Relaxed crystal structures

CuSnF6 (P-1), relaxed in PBE:
{"group": "P-1", "cell": {"a": 5.252, "b": 5.388, "c": 5.489, "alpha": 62.53, "beta": 89.84, "gamma": 62.31}, "sites": [["Cu", "1a", 0, 0, 0], ["Sn", "1f", 0.5, 0, 0.5], ["F", "2i", 0.1389, 0.101, 0.2506], ["F", "2i", 0.2487, 0.1086, 0.7583], ["F", "2i", 0.3811, 0.4608, 0.2688]]}

AgSnF6 (P-1), relaxed in PBE:
{"group": "P-1", "cell": {"a": 5.403, "b": 5.604, "c": 5.734, "alpha": 63.64, "beta": 89.69, "gamma": 61.57}, "sites": [["Ag", "1a", 0, 0, 0], ["Sn", "1f", 0.5, 0, 0.5], ["F", "2i", 0.1379, 0.1169, 0.2614], ["F", "2i", 0.2576, 0.1266, 0.7433], ["F", "2i", 0.4084, 0.4299, 0.2824]]}

NiSnF6 (R-3), relaxed in PBE:
{"group": "R-3", "cell": {"a": 5.282, "c": 13.918}, "sites": [["Ni", "3a", 0, 0, 0], ["Sn", "3b", 0, 0, 0.5], ["F", "18f", 0.2842, -0.0505, 0.0838]]}

FeSnF6 (R-3), relaxed in PBE:
{"group": "R-3", "cell": {"a": 5.469, "c": 14.189}, "sites": [["Fe", "3a", 0, 0, 0], ["Sn", "3b", 0, 0, 0.5], ["F", "18f", 0.2627, -0.0728, 0.0847]]}

FeSnF7 (Cmc21), relaxed in PBE:
{"group": "Cmc2_1", "cell": {"a": 4.009, "b": 26.477, "c": 5.48}, "sites": [["Fe", "4a", 0, 0.0507, 0], ["Sn", "4a", 0, 0.1595, 0.4918], ["F", "4a", 0, -0.0083, 0.2114], ["F", "4a", 0, 0.0911, 0.2994], ["F", "4a", 0, 0.1102, 0.7876], ["F", "4a", 0, 0.2167, 0.7007], ["F", "4a", 0, 0.1902, 0.178], ["F", "4a", 0, 0.5509, -0.0005], ["F", "4a", 0, 0.6451, 0.507]]}

FeSnF5 (P21), relaxed in PBE:
{"group": "P2_1", "cell": {"a": 5.55, "b": 5.172, "c": 8.84, "beta": 103.04}, "sites": [["Fe", "2a", 0.2543, 0, 0.0087], ["Sn", "2a", 0.1716, 0.4299, 0.3763], ["F", "2a", 0.3061, 0.126, 0.2146], ["F", "2a", 0.1683, -0.1273, -0.2092], ["F", "2a", 0.4628, 0.2665, -0.0542], ["F", "2a", -0.0428, 0.22, -0.0604], ["F", "2a", 0.1007, 0.0833, 0.4852]]}

Fe3Sn2F13 (P-1), relaxed in PBE:
{"group": "P-1", "cell": {"a": 3.938, "b": 5.569, "c": 13.544, "alpha": 82.27, "beta": 83.3, "gamma": 89.91}, "sites": [["Fe", "1a", 0, 0, 0], ["Fe", "2i", 0.9179, 0.4341, 0.2041], ["Sn", "2i", 0.2087, 0.89, 0.3866], ["F", "1d", 0.5, 0, 0], ["F", "2i", 0.9566, 0.1952, 0.1093], ["F", "2i", 0.9622, 0.7029, 0.0957], ["F", "2i", 0.418, 0.423, 0.205], ["F", "2i", 0.8768, 0.6507, 0.3028], ["F", "2i", 0.8738, 0.1595, 0.3146], ["F", "2i", 0.7878, 0.8147, 0.5037]]}

FeF3 (Pm-3m), relaxed in PBE:
{"group": "Pm-3m", "cell": {"a": 3.89}, "sites": [["Fe", "1a", 0, 0, 0], ["F", "3d", 0.5, 0, 0]]}

Sn2Mo3F13 (P-1), relaxed in PBE:
{"group": "P-1", "cell": {"a": 4.119, "b": 5.817, "c": 13.978, "alpha": 82.71, "beta": 83.76, "gamma": 89.79}, "sites": [["Mo", "1a", 0, 0, 0], ["Mo", "2i", 0.9252, 0.437, 0.21], ["Sn", "2i", 0.1962, 0.8962, 0.39], ["F", "1d", 0.5, 0, 0], ["F", "2i", 0.961, 0.1981, 0.1119], ["F", "2i", 0.9635, 0.7052, 0.0982], ["F", "2i", 0.424, 0.4336, 0.2118], ["F", "2i", 0.8832, 0.6668, 0.309], ["F", "2i", 0.8833, 0.166, 0.3219], ["F", "2i", 0.7941, 0.8273, 0.4996]]}

Fe3Sn2F13 (C2), relaxed in PBE:
{"group": "C2", "cell": {"a": 5.55, "b": 5.56, "c": 17.708, "beta": 93.89}, "sites": [["Fe", "2a", 0, 0, 0], ["Fe", "4c", 0.0479, -0.0007, 0.2196], ["Sn", "4c", 0.2993, 0.2384, 0.4123], ["F", "4c", 0.25, 0.25, 0.0002], ["F", "4c", 0.0238, 0.0001, 0.1099], ["F", "4c", 0.299, 0.2495, 0.2235], ["F", "4c", 0.2973, 0.7495, 0.2183], ["F", "4c", 0.0716, 0.0015, 0.3334], ["F", "4c", 0.5733, 0.9918, 0.3575], ["F", "2b", 0, 0.1712, 0.5]]}

FeSnF5 (P-1), relaxed in PBE:
{"group": "P-1", "cell": {"a": 3.961, "b": 5.614, "c": 10.664, "alpha": 95.09, "beta": 81.55, "gamma": 89.82}, "sites": [["Fe", "2i", 0.9481, 0.2725, 0.1297], ["Sn", "2i", 0.2182, 0.8216, 0.3585], ["F", "1a", 0, 0, 0], ["F", "1c", 0, 0.5, 0], ["F", "2i", 0.4486, 0.2649, 0.1298], ["F", "2i", 0.8947, 0.5298, 0.2617], ["F", "2i", 0.8964, 0.0433, 0.2616], ["F", "2i", 0.7878, 0.8196, 0.5073]]}
